Relaxed structures from a DFT study of the etch step (*NH)(*O)2SiF + HF(g) + NH3(g) → (*O)2SiF2···*NH2 + NH3(g) (HF adding across the Si-N back bond, with NH3 as the proton's relay; NH in place of one of the site's O neighbours) on α-cristobalite SiO2(101) with 4.9 single silanols per nm²

They can include metastable forms and reference structures, such as a clean host or a free molecule. Learned potentials proposed many of the starting structures, and made any amorphous part.

A slab (F2H20N2O62Si32), relaxed in r2SCAN+rVV10 with the first 40 atoms held:
118
Lattice="12.8567 0 0 -2.0524 12.6918 0 0 0 25" pbc="T T F"
H 7.08 2.814 6
H 3.353 5.987 6
H -0.375 9.16 6
H 8.755 12.333 6
H 1.73 0.184 6.474
H 10.859 3.357 6.474
H 7.132 6.53 6.474
H 3.405 9.703 6.474
O 5.86 1.102 7.332
O 2.133 4.275 7.332
O 11.262 7.448 7.332
O 7.535 10.621 7.332
Si 6.589 2.542 7.355
Si 2.862 5.715 7.355
Si -0.866 8.888 7.355
Si 8.264 12.061 7.355
Si 2.254 0.295 7.843
O 9.267 0.518 7.774
Si 11.383 3.467 7.843
O 5.539 3.691 7.774
Si 7.656 6.64 7.843
O 1.812 6.864 7.774
Si 3.929 9.813 7.843
O 10.941 10.037 7.774
O 0 2.816 7.898
O 9.129 5.989 7.898
O 5.402 9.162 7.898
O 1.675 12.335 7.898
Si 5.232 0.017 8.345
O 2.383 1.84 8.29
Si 1.505 3.19 8.345
O 11.512 5.013 8.29
Si 10.634 6.363 8.345
O 7.785 8.186 8.29
Si 6.907 9.536 8.345
O 4.058 11.358 8.29
O 7.806 2.577 8.414
O 4.078 5.75 8.414
O 0.351 8.923 8.414
O 9.481 12.096 8.414
Si 5.377 4.893 8.845
Si 10.778 11.239 8.848
Si 9.104 1.715 8.855
O 10.406 2.673 8.864
O 6.679 5.849 8.865
Si 1.648 8.066 8.853
O 2.955 9.017 8.865
O -0.773 12.19 8.864
O 5.253 0.637 9.834
O 1.57 3.862 9.809
O 10.652 7.011 9.823
O 6.924 10.158 9.833
O 5.186 4.308 10.338
O 10.556 10.672 10.341
O 8.921 1.123 10.354
O 1.441 7.507 10.355
O 0.22 2.132 11.196
Si 4.613 0.374 11.29
Si 0.947 3.575 11.263
O 9.212 5.398 11.294
Si 10.028 6.796 11.292
O 5.517 8.508 11.325
Si 6.302 9.927 11.297
O 1.794 11.642 11.286
O 3.586 1.569 11.643
O -0.111 4.739 11.624
O 5.263 11.12 11.632
O 9.039 8.015 11.655
Si 9.507 1.368 11.849
Si -1.732 10.849 11.846
Si 5.716 4.478 11.854
Si 1.955 7.664 11.882
O 10.995 0.762 12.031
O 7.191 3.853 12.036
O 3.436 7.03 12.03
O -0.283 10.154 11.966
O 9.647 2.956 12.145
O -1.536 12.409 12.234
Si 12.539 1.098 12.322
Si 8.722 4.263 12.336
O 5.828 6.04 12.275
O 2.084 9.211 12.338
O 5.791 0.395 12.398
O 2.108 3.59 12.385
O 11.22 6.766 12.38
Si 4.967 7.399 12.366
O 7.474 9.963 12.403
Si 1.222 10.582 12.379
Si 3.415 2.712 12.783
O 4.7 3.699 12.833
Si -0.344 5.875 12.758
O 0.946 6.848 12.845
Si 8.816 9.145 12.801
Si 5.08 12.269 12.757
O 10.087 10.138 12.856
N 8.479 0.581 12.953
O -0.137 1.778 13.795
H 8.837 0.58 13.901
O 8.796 4.805 13.872
O 5.197 7.901 13.908
O 1.341 11.183 13.874
H 1.231 12.125 14.041
H 0.741 1.71 14.193
O 3.171 1.989 14.206
H 9.664 5.061 14.209
O -0.707 5.167 14.177
H 4.762 8.712 14.191
F 4.857 11.54 14.152
H -0.374 4.275 14.319
O 8.634 8.496 14.273
H 7.751 8.17 14.472
H 3.69 2.382 14.955
H 6.951 4.871 14.983
H 5.638 5.852 15.025
N 6.104 5.088 15.507
H 5.26 3.991 15.719
F 4.625 3.181 15.968
H 6.399 5.443 16.41

A slab (F2H20N2O62Si32), relaxed in r2SCAN+rVV10 with the first 40 atoms held:
118
Lattice="12.8567 0 0 -2.0524 12.6918 0 0 0 25" pbc="T T F"
H 7.08 2.814 6
H 3.353 5.987 6
H -0.375 9.16 6
H 8.755 12.333 6
H 1.73 0.184 6.474
H 10.859 3.357 6.474
H 7.132 6.53 6.474
H 3.405 9.703 6.474
O 5.86 1.102 7.332
O 2.133 4.275 7.332
O 11.262 7.448 7.332
O 7.535 10.621 7.332
Si 6.589 2.542 7.355
Si 2.862 5.715 7.355
Si -0.866 8.888 7.355
Si 8.264 12.061 7.355
Si 2.254 0.295 7.843
O 9.267 0.518 7.774
Si 11.383 3.467 7.843
O 5.539 3.691 7.774
Si 7.656 6.64 7.843
O 1.812 6.864 7.774
Si 3.929 9.813 7.843
O 10.941 10.037 7.774
O 0 2.816 7.898
O 9.129 5.989 7.898
O 5.402 9.162 7.898
O 1.675 12.335 7.898
Si 5.232 0.017 8.345
O 2.383 1.84 8.29
Si 1.505 3.19 8.345
O 11.512 5.013 8.29
Si 10.634 6.363 8.345
O 7.785 8.186 8.29
Si 6.907 9.536 8.345
O 4.058 11.358 8.29
O 7.806 2.577 8.414
O 4.078 5.75 8.414
O 0.351 8.923 8.414
O 9.481 12.096 8.414
Si 5.378 4.893 8.838
Si 9.102 1.714 8.852
O 10.406 2.671 8.865
O 6.68 5.848 8.865
Si 1.652 8.064 8.851
O 2.952 9.023 8.862
Si 10.778 11.236 8.851
O -0.777 12.194 8.864
O 5.243 0.652 9.832
O 1.517 3.834 9.826
O 10.689 7.023 9.813
O 6.927 10.18 9.827
O 8.893 1.117 10.339
O 5.186 4.287 10.321
O 1.491 7.476 10.346
O 10.574 10.651 10.343
Si 4.572 0.421 11.279
Si 0.927 3.647 11.316
O 9.267 5.418 11.295
Si 10.068 6.817 11.281
O 5.524 8.571 11.334
Si 6.314 9.98 11.302
O 1.701 11.72 11.25
O 0.174 2.219 11.374
O 3.597 1.664 11.632
O 9.052 8.029 11.603
O 5.33 11.214 11.65
O -0.084 4.851 11.671
Si 9.46 1.373 11.838
Si 5.78 4.521 11.803
Si 2.022 7.712 11.861
Si -1.749 10.852 11.858
O 10.929 0.693 11.95
O 7.242 3.868 11.972
O -0.295 10.182 12.04
O 9.674 2.953 12.13
O 3.485 7.066 12.082
O 5.898 6.09 12.151
O 2.15 9.291 12.182
O -1.594 12.419 12.219
Si 12.442 1.081 12.35
Si 8.772 4.28 12.324
Si 1.23 10.609 12.339
O 5.712 0.388 12.42
O 2.148 3.696 12.379
O 11.238 6.843 12.39
Si 5.025 7.437 12.38
O 7.495 9.998 12.404
Si 3.455 2.829 12.745
O 4.769 3.772 12.83
Si -0.293 6.002 12.804
Si 8.805 9.128 12.764
Si 5.051 12.335 12.777
O 0.986 6.984 12.858
O 10.074 10.124 12.869
N 8.381 0.72 12.977
H 8.305 1.297 13.819
O 8.953 4.863 13.832
O 1.332 11.216 13.842
O -0.269 1.68 13.861
O 5.189 7.936 13.913
H 6.075 8.192 14.199
O 8.456 8.396 14.176
H 2.206 11.266 14.239
F 4.746 11.617 14.166
O 3.341 2.222 14.257
O -0.48 5.38 14.285
H 11.539 4.935 14.443
H 8.897 7.562 14.363
H 2.537 1.735 14.461
H 8.674 4.178 14.483
H 12.191 1.176 14.575
F 7.985 2.774 15.075
H 5.512 4.295 15.109
H 5.002 2.771 15.323
H 6.897 3.059 15.33
N 5.721 3.437 15.61
H 5.621 3.616 16.602

A slab (F2H20N2O62Si32), relaxed in r2SCAN+rVV10 with the first 40 atoms held:
118
Lattice="12.8567 0 0 -2.0524 12.6918 0 0 0 25" pbc="T T F"
H 7.08 2.814 6
H 3.353 5.987 6
H -0.375 9.16 6
H 8.755 12.333 6
H 1.73 0.184 6.474
H 10.859 3.357 6.474
H 7.132 6.53 6.474
H 3.405 9.703 6.474
O 5.86 1.102 7.332
O 2.133 4.275 7.332
O 11.262 7.448 7.332
O 7.535 10.621 7.332
Si 6.589 2.542 7.355
Si 2.862 5.715 7.355
Si -0.866 8.888 7.355
Si 8.264 12.061 7.355
Si 2.254 0.295 7.843
O 9.267 0.518 7.774
Si 11.383 3.467 7.843
O 5.539 3.691 7.774
Si 7.656 6.64 7.843
O 1.812 6.864 7.774
Si 3.929 9.813 7.843
O 10.941 10.037 7.774
O 0 2.816 7.898
O 9.129 5.989 7.898
O 5.402 9.162 7.898
O 1.675 12.335 7.898
Si 5.232 0.017 8.345
O 2.383 1.84 8.29
Si 1.505 3.19 8.345
O 11.512 5.013 8.29
Si 10.634 6.363 8.345
O 7.785 8.186 8.29
Si 6.907 9.536 8.345
O 4.058 11.358 8.29
O 7.806 2.577 8.414
O 4.078 5.75 8.414
O 0.351 8.923 8.414
O 9.481 12.096 8.414
Si 5.373 4.891 8.845
Si 9.098 1.717 8.854
O 10.407 2.668 8.868
O 6.682 5.841 8.865
Si 1.65 8.063 8.851
O 2.953 9.02 8.864
Si 10.78 11.24 8.853
O -0.772 12.191 8.864
O 5.241 0.646 9.832
O 1.579 3.848 9.812
O 10.706 6.998 9.828
O 6.933 10.155 9.84
O 5.143 4.302 10.329
O 1.457 7.466 10.337
O 8.854 1.159 10.355
O 10.581 10.682 10.357
O 9.302 5.314 11.243
O 5.581 8.394 11.237
Si 4.641 0.363 11.302
O 0.316 2.102 11.264
Si 1.005 3.561 11.287
Si 10.105 6.719 11.291
Si 6.311 9.834 11.292
O 1.833 11.627 11.289
O -0.071 4.708 11.649
O 3.626 1.544 11.716
O 9.065 7.902 11.654
O 5.249 10.981 11.696
O 10.991 0.72 11.844
Si 9.492 1.313 11.837
Si 5.748 4.446 11.819
O 7.225 3.797 11.869
Si 2.002 7.632 11.853
Si -1.726 10.857 11.872
O 3.472 6.977 12.003
O -0.269 10.187 12.018
O 2.134 9.193 12.245
Si 12.485 1.099 12.327
O 9.613 2.881 12.271
Si 8.725 4.222 12.279
O 5.888 5.997 12.254
Si 5.001 7.35 12.34
O -1.594 12.399 12.323
O 5.866 0.368 12.363
O 2.193 3.622 12.379
O 11.256 6.693 12.419
O 7.484 9.832 12.412
Si 1.266 10.549 12.364
Si 3.472 2.728 12.818
O 4.798 3.649 12.847
Si -0.269 5.837 12.797
O 0.978 6.865 12.834
Si 8.853 9.051 12.766
O 10.095 10.073 12.847
Si 5.107 12.188 12.763
N 8.543 0.44 12.949
H 9.082 0.271 13.8
O 12.524 1.83 13.775
O 8.776 4.815 13.807
O 5.075 7.989 13.828
H 8.674 5.763 13.943
O 1.335 11.157 13.866
O -0.462 5.14 14.242
H 5.936 8.219 14.188
O 8.645 8.298 14.206
F 4.793 11.551 14.19
O 3.299 2.152 14.318
H -0.376 4.18 14.266
H 2.188 11.177 14.307
H 11.79 1.561 14.379
H 2.497 1.656 14.508
H 9.188 8.603 14.937
F 10.404 1.066 15.072
H 8.683 3.451 15.131
H 7.718 2.124 15.226
H 9.546 1.794 15.343
N 8.567 2.544 15.592
H 8.446 2.69 16.587

A slab (F2H20N2O62Si32), relaxed in r2SCAN+rVV10 with the first 40 atoms held:
118
Lattice="12.8567 0 0 -2.0524 12.6918 0 0 0 25" pbc="T T F"
H 7.08 2.814 6
H 3.353 5.987 6
H -0.375 9.16 6
H 8.755 12.333 6
H 1.73 0.184 6.474
H 10.859 3.357 6.474
H 7.132 6.53 6.474
H 3.405 9.703 6.474
O 5.86 1.102 7.332
O 2.133 4.275 7.332
O 11.262 7.448 7.332
O 7.535 10.621 7.332
Si 6.589 2.542 7.355
Si 2.862 5.715 7.355
Si -0.866 8.888 7.355
Si 8.264 12.061 7.355
Si 2.254 0.295 7.843
O 9.267 0.518 7.774
Si 11.383 3.467 7.843
O 5.539 3.691 7.774
Si 7.656 6.64 7.843
O 1.812 6.864 7.774
Si 3.929 9.813 7.843
O 10.941 10.037 7.774
O 0 2.816 7.898
O 9.129 5.989 7.898
O 5.402 9.162 7.898
O 1.675 12.335 7.898
Si 5.232 0.017 8.345
O 2.383 1.84 8.29
Si 1.505 3.19 8.345
O 11.512 5.013 8.29
Si 10.634 6.363 8.345
O 7.785 8.186 8.29
Si 6.907 9.536 8.345
O 4.058 11.358 8.29
O 7.806 2.577 8.414
O 4.078 5.75 8.414
O 0.351 8.923 8.414
O 9.481 12.096 8.414
Si 10.778 11.239 8.847
Si 9.104 1.716 8.852
O 10.406 2.673 8.865
Si 5.377 4.892 8.852
O 6.68 5.846 8.865
Si 1.649 8.066 8.855
O 2.955 9.018 8.864
O -0.773 12.19 8.864
O 5.265 0.639 9.832
O 1.56 3.867 9.806
O 10.645 7.006 9.825
O 6.922 10.166 9.83
O 10.552 10.669 10.337
O 8.922 1.12 10.351
O 5.192 4.309 10.351
O 1.443 7.518 10.361
O 0.206 2.146 11.203
Si 4.624 0.383 11.286
Si 0.936 3.589 11.26
O 9.19 5.407 11.303
Si 10.013 6.802 11.292
O 5.536 8.473 11.29
Si 6.295 9.903 11.288
O 1.817 11.646 11.296
O 3.592 1.574 11.621
O -0.117 4.754 11.625
O 9.029 8.026 11.647
O 5.229 11.076 11.63
Si 9.508 1.364 11.844
Si -1.736 10.853 11.84
Si 5.701 4.48 11.877
Si 1.955 7.676 11.89
O 3.433 7.045 12.04
O -0.284 10.167 11.956
O 10.994 0.768 12.06
O 9.622 2.953 12.133
O 7.178 3.848 12.082
O -1.537 12.415 12.219
Si 12.545 1.105 12.332
Si 8.716 4.271 12.349
O 5.808 6.035 12.295
O 5.823 0.425 12.387
O 2.109 3.604 12.371
O 11.204 6.772 12.381
Si 4.967 7.409 12.377
O 2.079 9.223 12.353
O 7.464 9.972 12.397
Si 1.219 10.593 12.384
Si 5.081 12.242 12.738
Si 3.393 2.701 12.775
O 4.7 3.66 12.849
Si -0.353 5.89 12.759
O 0.935 6.863 12.846
Si 8.807 9.152 12.8
O 10.078 10.148 12.85
N 8.496 0.539 12.95
H 9.007 0.29 13.79
O -0.111 1.768 13.807
O 8.823 4.789 13.888
O 5.211 7.982 13.881
O 1.324 11.212 13.873
H 1.147 12.147 14.027
F 4.852 11.538 14.145
H 0.784 1.723 14.173
O 3.086 1.934 14.162
H 6.731 2.333 14.174
H 9.693 5.062 14.207
O -0.722 5.187 14.178
H 4.742 8.774 14.158
O 8.637 8.507 14.27
H -0.336 4.325 14.36
H 7.776 8.131 14.477
H 3.596 2.23 14.975
N 6.772 2.689 15.125
H 7.254 3.583 15.075
H 7.357 2.059 15.661
H 5.522 2.744 15.66
F 4.523 2.738 16.063

A slab (F2H17NO62Si32), relaxed in r2SCAN+rVV10 with the first 40 atoms held:
114
Lattice="12.8567 0 0 -2.0524 12.6918 0 0 0 25" pbc="T T F"
H 7.08 2.814 6
H 3.353 5.987 6
H -0.375 9.16 6
H 8.755 12.333 6
H 1.73 0.184 6.474
H 10.859 3.357 6.474
H 7.132 6.53 6.474
H 3.405 9.703 6.474
O 5.86 1.102 7.332
O 2.133 4.275 7.332
O 11.262 7.448 7.332
O 7.535 10.621 7.332
Si 6.589 2.542 7.355
Si 2.862 5.715 7.355
Si -0.866 8.888 7.355
Si 8.264 12.061 7.355
Si 2.254 0.295 7.843
O 9.267 0.518 7.774
Si 11.383 3.467 7.843
O 5.539 3.691 7.774
Si 7.656 6.64 7.843
O 1.812 6.864 7.774
Si 3.929 9.813 7.843
O 10.941 10.037 7.774
O 0 2.816 7.898
O 9.129 5.989 7.898
O 5.402 9.162 7.898
O 1.675 12.335 7.898
Si 5.232 0.017 8.345
O 2.383 1.84 8.29
Si 1.505 3.19 8.345
O 11.512 5.013 8.29
Si 10.634 6.363 8.345
O 7.785 8.186 8.29
Si 6.907 9.536 8.345
O 4.058 11.358 8.29
O 7.806 2.577 8.414
O 4.078 5.75 8.414
O 0.351 8.923 8.414
O 9.481 12.096 8.414
Si 9.107 1.722 8.834
O 10.408 2.675 8.862
Si 5.378 4.894 8.852
O 6.68 5.848 8.862
Si 1.644 8.062 8.852
O 2.952 9.015 8.864
Si 10.776 11.238 8.852
O -0.773 12.189 8.863
O 1.534 3.83 9.821
O 10.682 7.021 9.813
O 6.949 10.141 9.844
O 5.282 0.618 9.85
O 8.929 1.13 10.33
O 1.402 7.472 10.334
O 5.198 4.322 10.352
O 10.528 10.697 10.35
O 0.045 2.174 11.22
O 9.082 5.522 11.235
Si 4.613 0.373 11.301
Si 0.856 3.578 11.255
Si 10.006 6.851 11.261
Si 6.343 9.985 11.331
O 1.788 11.646 11.265
O 5.411 8.653 11.358
O 3.601 1.601 11.6
O -0.173 4.769 11.586
O 9.08 8.115 11.59
O 5.581 11.365 11.68
Si 9.44 1.513 11.802
Si 5.661 4.557 11.887
Si 1.904 7.648 11.863
Si 11.061 10.912 11.864
O 9.613 3.103 11.991
O 3.394 7.052 12.002
O -0.335 10.265 11.992
O 7.14 3.925 12.136
O 10.829 0.813 12.212
O 5.775 6.13 12.243
O -1.67 12.48 12.239
Si 8.684 4.395 12.316
O 1.975 9.197 12.288
Si 12.409 1.156 12.384
O 2.022 3.577 12.375
O 11.161 6.76 12.384
Si 4.903 7.491 12.379
Si 1.192 10.601 12.361
O 5.719 0.392 12.493
O 7.47 9.898 12.479
Si 3.355 2.732 12.735
Si -0.396 5.876 12.749
O 4.617 3.747 12.825
O 0.902 6.833 12.838
Si 8.844 9.133 12.83
N 8.175 1.009 12.927
H 7.485 1.765 12.927
O 10.058 10.192 12.895
Si 4.863 12.057 12.96
F 3.889 10.753 13.322
O -0.204 1.851 13.838
O 8.888 4.884 13.841
O 1.245 11.278 13.845
H 8.569 1.009 13.867
O 5.084 8 13.909
H 9.78 5.11 14.138
H 4.736 8.879 14.098
H 0.7 1.807 14.179
O 3.018 2.012 14.158
O -0.761 5.146 14.155
H 3.321 1.106 14.275
H -0.438 4.249 14.293
O 8.771 8.399 14.263
H 2.09 11.127 14.283
H 7.97 7.915 14.483
F 5.379 12.034 14.489

A slab (F2H17NO62Si32), relaxed in r2SCAN+rVV10 with the first 40 atoms held:
114
Lattice="12.8567 0 0 -2.0524 12.6918 0 0 0 25" pbc="T T F"
H 7.08 2.814 6
H 3.353 5.987 6
H -0.375 9.16 6
H 8.755 12.333 6
H 1.73 0.184 6.474
H 10.859 3.357 6.474
H 7.132 6.53 6.474
H 3.405 9.703 6.474
O 5.86 1.102 7.332
O 2.133 4.275 7.332
O 11.262 7.448 7.332
O 7.535 10.621 7.332
Si 6.589 2.542 7.355
Si 2.862 5.715 7.355
Si -0.866 8.888 7.355
Si 8.264 12.061 7.355
Si 2.254 0.295 7.843
O 9.267 0.518 7.774
Si 11.383 3.467 7.843
O 5.539 3.691 7.774
Si 7.656 6.64 7.843
O 1.812 6.864 7.774
Si 3.929 9.813 7.843
O 10.941 10.037 7.774
O 0 2.816 7.898
O 9.129 5.989 7.898
O 5.402 9.162 7.898
O 1.675 12.335 7.898
Si 5.232 0.017 8.345
O 2.383 1.84 8.29
Si 1.505 3.19 8.345
O 11.512 5.013 8.29
Si 10.634 6.363 8.345
O 7.785 8.186 8.29
Si 6.907 9.536 8.345
O 4.058 11.358 8.29
O 7.806 2.577 8.414
O 4.078 5.75 8.414
O 0.351 8.923 8.414
O 9.481 12.096 8.414
Si 9.106 1.725 8.835
Si 5.378 4.895 8.85
Si 1.645 8.063 8.85
O 10.409 2.673 8.865
O 6.68 5.848 8.861
O 2.952 9.016 8.863
Si 10.774 11.235 8.856
O -0.774 12.187 8.864
O 5.288 0.618 9.85
O 1.502 3.805 9.836
O 10.727 7.017 9.808
O 6.958 10.148 9.841
O 8.9 1.167 10.34
O 1.418 7.466 10.329
O 5.195 4.334 10.353
O 10.52 10.683 10.352
O 9.112 5.487 11.188
Si 10.042 6.815 11.24
Si 4.614 0.375 11.299
O 0.057 2.159 11.307
Si 0.858 3.571 11.296
O 5.431 8.644 11.342
Si 6.351 9.982 11.324
O 1.771 11.658 11.25
O 9.087 8.071 11.534
O 3.618 1.609 11.604
O -0.162 4.769 11.642
O 5.591 11.355 11.688
Si 9.423 1.502 11.818
Si 5.673 4.561 11.882
Si 1.924 7.66 11.853
Si 11.052 10.874 11.871
O 3.414 7.06 12.003
O -0.335 10.246 11.983
O 9.61 3.082 12.095
O 7.156 3.926 12.106
O 10.801 0.76 12.17
Si 8.698 4.402 12.305
O 5.8 6.133 12.253
O 2 9.215 12.255
Si 1.191 10.603 12.344
O -1.712 12.434 12.269
Si 12.371 1.115 12.425
O 2.05 3.575 12.388
O 11.162 6.735 12.393
Si 4.923 7.493 12.376
O 5.719 0.371 12.493
O 7.488 9.883 12.467
Si 3.381 2.732 12.752
O 4.641 3.756 12.831
Si -0.363 5.897 12.796
O 0.922 6.869 12.834
Si 8.836 9.065 12.779
N 8.154 0.992 12.94
H 7.464 1.749 12.932
O 10.072 10.094 12.895
Si 4.868 12.046 12.967
F 3.891 10.743 13.329
O 9.009 4.946 13.802
O 1.238 11.276 13.829
H 8.55 1.003 13.879
O 12.479 1.737 13.913
O 5.112 8.032 13.898
H 8.845 5.875 14.012
O 8.642 8.175 14.132
H 4.701 8.887 14.077
H 3.256 1.063 14.235
H 0.481 2.017 14.247
O 3.112 2.014 14.183
O -0.529 5.258 14.267
H 2.086 11.138 14.266
H 11.483 4.842 14.462
F 5.409 11.991 14.489
H 7.787 8.272 14.564

A slab (F2H17NO62Si32), relaxed in r2SCAN+rVV10 with the first 40 atoms held:
114
Lattice="12.8567 0 0 -2.0524 12.6918 0 0 0 25" pbc="T T F"
H 7.08 2.814 6
H 3.353 5.987 6
H -0.375 9.16 6
H 8.755 12.333 6
H 1.73 0.184 6.474
H 10.859 3.357 6.474
H 7.132 6.53 6.474
H 3.405 9.703 6.474
O 5.86 1.102 7.332
O 2.133 4.275 7.332
O 11.262 7.448 7.332
O 7.535 10.621 7.332
Si 6.589 2.542 7.355
Si 2.862 5.715 7.355
Si -0.866 8.888 7.355
Si 8.264 12.061 7.355
Si 2.254 0.295 7.843
O 9.267 0.518 7.774
Si 11.383 3.467 7.843
O 5.539 3.691 7.774
Si 7.656 6.64 7.843
O 1.812 6.864 7.774
Si 3.929 9.813 7.843
O 10.941 10.037 7.774
O 0 2.816 7.898
O 9.129 5.989 7.898
O 5.402 9.162 7.898
O 1.675 12.335 7.898
Si 5.232 0.017 8.345
O 2.383 1.84 8.29
Si 1.505 3.19 8.345
O 11.512 5.013 8.29
Si 10.634 6.363 8.345
O 7.785 8.186 8.29
Si 6.907 9.536 8.345
O 4.058 11.358 8.29
O 7.806 2.577 8.414
O 4.078 5.75 8.414
O 0.351 8.923 8.414
O 9.481 12.096 8.414
Si 9.107 1.723 8.836
Si 5.379 4.892 8.849
O 10.408 2.676 8.863
O 6.678 5.849 8.86
Si 1.647 8.061 8.856
O 2.951 9.018 8.863
Si 10.774 11.237 8.854
O -0.774 12.188 8.864
O 5.264 0.634 9.841
O 1.525 3.83 9.822
O 10.699 7.035 9.804
O 6.925 10.147 9.843
O 8.928 1.151 10.341
O 5.217 4.291 10.34
O 1.447 7.461 10.342
O 10.511 10.698 10.352
O 0.043 2.191 11.248
O 9.068 5.524 11.175
Si 9.986 6.857 11.228
Si 4.587 0.433 11.293
Si 0.843 3.601 11.258
Si 6.318 10.028 11.336
O 1.744 11.716 11.293
O 5.405 8.688 11.411
O 9.043 8.113 11.542
O 3.582 1.672 11.573
O -0.19 4.798 11.57
O 5.557 11.408 11.672
Si 9.427 1.534 11.817
Si 5.664 4.579 11.871
Si 1.903 7.681 11.884
Si 11.037 10.907 11.871
O 9.61 3.126 12.011
O -0.354 10.284 11.993
O 5.779 6.161 12.144
O 3.386 7.099 12.123
O 10.817 0.84 12.231
O 7.144 3.966 12.178
Si 8.692 4.429 12.298
O 1.948 9.239 12.254
O -1.712 12.474 12.255
Si 12.398 1.167 12.404
O 2.005 3.633 12.384
O 11.116 6.777 12.38
Si 4.916 7.512 12.424
Si 1.171 10.639 12.371
O 5.712 0.489 12.465
O 7.476 9.967 12.46
Si 3.344 2.786 12.726
Si -0.421 5.908 12.728
O 4.608 3.799 12.822
O 0.864 6.873 12.833
Si 8.802 9.122 12.785
N 8.176 1.028 12.948
O 10.045 10.148 12.894
Si 4.802 12.092 12.94
H 7.498 1.791 12.997
F 3.777 10.845 13.239
O 8.989 5.01 13.789
H 8.587 0.968 13.878
O -0.202 1.85 13.861
O 1.196 11.279 13.871
O 5.07 7.96 13.968
O 3.009 2.055 14.144
H 9.917 4.997 14.071
O -0.814 5.17 14.13
H 0.707 1.808 14.189
O 8.517 8.317 14.163
H 3.349 1.164 14.277
H -0.402 4.32 14.321
H 8.85 7.42 14.262
H 5.945 8.196 14.291
H 2.036 11.114 14.316
F 5.298 12.053 14.472

A slab (F2H17NO62Si32), relaxed in r2SCAN+rVV10 with the first 40 atoms held:
114
Lattice="12.8567 0 0 -2.0524 12.6918 0 0 0 25" pbc="T T F"
H 7.08 2.814 6
H 3.353 5.987 6
H -0.375 9.16 6
H 8.755 12.333 6
H 1.73 0.184 6.474
H 10.859 3.357 6.474
H 7.132 6.53 6.474
H 3.405 9.703 6.474
O 5.86 1.102 7.332
O 2.133 4.275 7.332
O 11.262 7.448 7.332
O 7.535 10.621 7.332
Si 6.589 2.542 7.355
Si 2.862 5.715 7.355
Si -0.866 8.888 7.355
Si 8.264 12.061 7.355
Si 2.254 0.295 7.843
O 9.267 0.518 7.774
Si 11.383 3.467 7.843
O 5.539 3.691 7.774
Si 7.656 6.64 7.843
O 1.812 6.864 7.774
Si 3.929 9.813 7.843
O 10.941 10.037 7.774
O 0 2.816 7.898
O 9.129 5.989 7.898
O 5.402 9.162 7.898
O 1.675 12.335 7.898
Si 5.232 0.017 8.345
O 2.383 1.84 8.29
Si 1.505 3.19 8.345
O 11.512 5.013 8.29
Si 10.634 6.363 8.345
O 7.785 8.186 8.29
Si 6.907 9.536 8.345
O 4.058 11.358 8.29
O 7.806 2.577 8.414
O 4.078 5.75 8.414
O 0.351 8.923 8.414
O 9.481 12.096 8.414
Si 9.106 1.725 8.835
Si 1.645 8.063 8.849
O 10.409 2.673 8.865
Si 5.378 4.895 8.85
O 6.68 5.848 8.861
O 2.952 9.016 8.863
Si 10.774 11.235 8.856
O -0.774 12.187 8.864
O 1.501 3.805 9.836
O 10.727 7.017 9.808
O 6.958 10.148 9.841
O 5.288 0.617 9.85
O 8.9 1.167 10.34
O 1.419 7.466 10.328
O 5.194 4.334 10.353
O 10.52 10.682 10.351
O 9.113 5.487 11.187
Si 10.042 6.815 11.24
O 1.77 11.658 11.249
Si 4.614 0.374 11.299
O 0.057 2.159 11.308
Si 0.858 3.571 11.297
O 5.431 8.644 11.342
Si 6.351 9.982 11.324
O 9.086 8.07 11.534
O 3.618 1.61 11.604
O -0.162 4.769 11.644
O 5.592 11.355 11.688
Si 9.423 1.502 11.818
Si 5.673 4.561 11.883
Si 1.925 7.66 11.853
Si 11.051 10.873 11.871
O 3.414 7.06 12.003
O -0.335 10.246 11.983
O 9.609 3.082 12.096
O 7.156 3.927 12.106
O 10.801 0.76 12.171
Si 8.698 4.402 12.305
O 5.8 6.133 12.254
O 2.001 9.215 12.254
Si 1.191 10.603 12.343
O -1.712 12.433 12.268
Si 12.371 1.115 12.426
O 2.051 3.576 12.388
O 11.162 6.736 12.393
Si 4.923 7.493 12.376
O 5.718 0.37 12.493
O 7.488 9.883 12.467
Si 3.381 2.732 12.752
O 4.642 3.755 12.832
Si -0.363 5.898 12.797
O 0.922 6.87 12.834
Si 8.836 9.064 12.778
N 8.153 0.992 12.939
H 7.464 1.749 12.932
O 10.072 10.093 12.895
Si 4.868 12.046 12.967
F 3.893 10.741 13.329
O 9.008 4.948 13.801
O 1.24 11.276 13.829
H 8.549 1.003 13.879
O 12.48 1.734 13.914
O 5.111 8.033 13.898
H 8.844 5.877 14.012
O 8.642 8.175 14.132
H 4.702 8.889 14.075
H 3.26 1.064 14.236
H 0.484 2.009 14.249
O 3.109 2.014 14.182
O -0.529 5.261 14.269
H 2.088 11.137 14.265
H 11.481 4.847 14.465
F 5.406 11.994 14.49
H 7.786 8.273 14.563
